Relaxed structures from a DFT study of N on O's site next to N on O's site in HfO2 (P21/c); on the O site with 3 Hf at a mean 2.08 Å and the O site with 3 Hf at a mean 2.08 Å

They can include metastable forms, forms that only their symmetry keeps from distorting, and reference structures, such as a clean host or a free molecule. Many lattices were held, and may come from another functional. Learned potentials proposed many of the starting structures, and made any amorphous part.

A supercell with the defect (48 Hf, 2 N and 94 O atoms, charge +3, net moment 1 μB), relaxed in HSE06:
144
Lattice="-4.2489 10.3633 -5.2169 4.2489 10.3633 5.2169 11.0918 -5.1816 -5.2374" pbc="T T T"
Hf 7.365 5.344 -8.844
O 6.054 6.548 -7.92
O 6.615 3.847 -7.698
O 6.651 9.019 -7.746
O 8.475 6.031 -7.205
O 8.495 11.213 -7.07
O 8.466 0.866 -7.035
O 3.33 6.028 -7.028
Hf 5.091 10.147 -6.764
Hf 4.998 4.949 -6.689
Hf 7.297 2.367 -6.297
Hf 2.213 7.579 -6.34
Hf 7.298 7.563 -6.295
O 9.045 -1.722 -6.066
O 9.016 3.514 -6.117
O -1.177 8.608 -6.075
O 3.872 3.449 -6.002
O 3.926 8.633 -6.047
O 9.019 8.624 -6.026
O 10.841 1.261 -5.374
O 5.729 11.604 -5.353
O 10.99 -3.876 -5.291
O 5.733 1.251 -5.338
O 5.736 6.423 -5.327
O 10.86 6.445 -5.307
O 0.617 6.462 -5.342
O 0.674 11.639 -5.342
O 10.867 11.604 -5.345
O 6.192 3.908 -5.101
O 1.134 9.111 -5.137
O 6.228 9.079 -5.126
O 8.079 6.843 -4.481
O 8.024 12.054 -4.455
O 8.054 1.737 -4.449
O 2.935 6.887 -4.441
N -1.715 11.247 -4.391
O 2.934 12.093 -4.408
Hf 9.73 -2.319 -4.171
Hf 9.77 2.803 -4.157
Hf -0.377 7.892 -4.242
N -1.499 10.114 -4.153
Hf 9.701 13.112 -4.169
Hf 4.638 2.778 -4.13
Hf 4.648 7.971 -4.143
Hf 9.756 8.002 -4.135
Hf -0.286 13.232 -4.121
Hf 4.666 13.171 -4.147
Hf 6.869 0.22 -3.724
Hf 12.001 0.191 -3.717
Hf 1.79 5.386 -3.712
Hf 6.868 5.378 -3.695
Hf 12.003 5.401 -3.674
Hf 1.778 10.588 -3.705
Hf 6.848 10.56 -3.7
Hf 11.976 10.593 -3.71
Hf 6.874 15.757 -3.726
O 8.596 -0.839 -3.448
O 3.454 4.264 -3.368
O 8.593 4.299 -3.435
O 3.44 9.461 -3.415
O 8.569 9.476 -3.417
O 3.492 14.694 -3.425
O 8.623 14.691 -3.432
O 10.435 1.33 -2.761
O 0.227 6.507 -2.753
O 5.31 1.322 -2.735
O 5.284 6.489 -2.721
O 10.435 6.527 -2.724
O 0.192 11.736 -2.686
O 5.283 11.679 -2.732
O 10.411 11.708 -2.733
O 5.31 16.884 -2.737
O 0.416 9.055 -2.556
O 5.798 -1.327 -2.531
O 0.66 3.844 -2.545
O 5.774 3.834 -2.488
O 10.899 3.845 -2.525
O 5.763 9.012 -2.514
O 10.905 9.051 -2.527
O 0.709 14.234 -2.508
O 5.797 14.196 -2.526
O 2.488 0.891 -1.78
O 7.627 0.869 -1.836
O 2.488 6.023 -1.803
O 7.618 6.059 -1.83
O 12.75 6.054 -1.809
O 2.46 11.192 -1.798
O 7.607 11.239 -1.833
O 2.495 16.411 -1.771
Hf 4.24 -0.201 -1.568
Hf -0.916 4.995 -1.553
Hf 4.238 15.326 -1.563
Hf 4.212 4.959 -1.522
Hf 9.336 4.969 -1.544
Hf 4.202 10.136 -1.53
Hf 9.32 10.148 -1.543
Hf -0.896 15.309 -1.526
Hf -0.856 10.234 -1.388
Hf 1.273 2.448 -1.219
Hf 6.484 2.367 -1.111
Hf 11.541 2.361 -1.126
Hf 1.311 7.54 -1.093
Hf 6.439 7.554 -1.095
Hf 11.544 7.567 -1.105
Hf 6.415 12.716 -1.096
Hf 1.352 12.757 -1.071
Hf 1.315 17.926 -1.089
O 13.264 3.432 -0.843
O 8.173 3.463 -0.811
O 3.005 8.636 -0.812
O 8.152 8.648 -0.813
O 3.066 13.804 -0.842
O 3.009 3.385 -0.705
O 4.873 6.436 -0.116
O 9.992 6.438 -0.127
O 4.854 11.615 -0.12
O 0.273 3.914 0.081
O 10.484 3.919 0.086
O 5.377 3.952 0.114
O 0.242 9.121 0.113
O 5.328 9.104 0.105
O 10.477 9.106 0.082
O 0.235 14.284 0.106
O 5.35 14.309 0.082
O 0.175 19.472 0.126
O 2.069 6.867 0.771
O 7.182 6.93 0.801
O 12.308 6.908 0.775
O 2.064 12.101 0.809
O 7.158 12.073 0.8
O 2.028 17.428 0.889
Hf 3.777 13.177 1.043
Hf 3.779 7.97 1.067
Hf 8.908 7.996 1.062
Hf 6.041 5.44 1.535
Hf 6 10.564 1.517
O 2.582 4.166 1.826
O 2.618 9.483 1.819
O 7.731 9.513 1.795
O 2.631 14.735 1.754
O 4.434 6.511 2.493
O 4.425 11.705 2.489
O 4.921 9.026 2.732
Hf 3.345 10.125 3.678
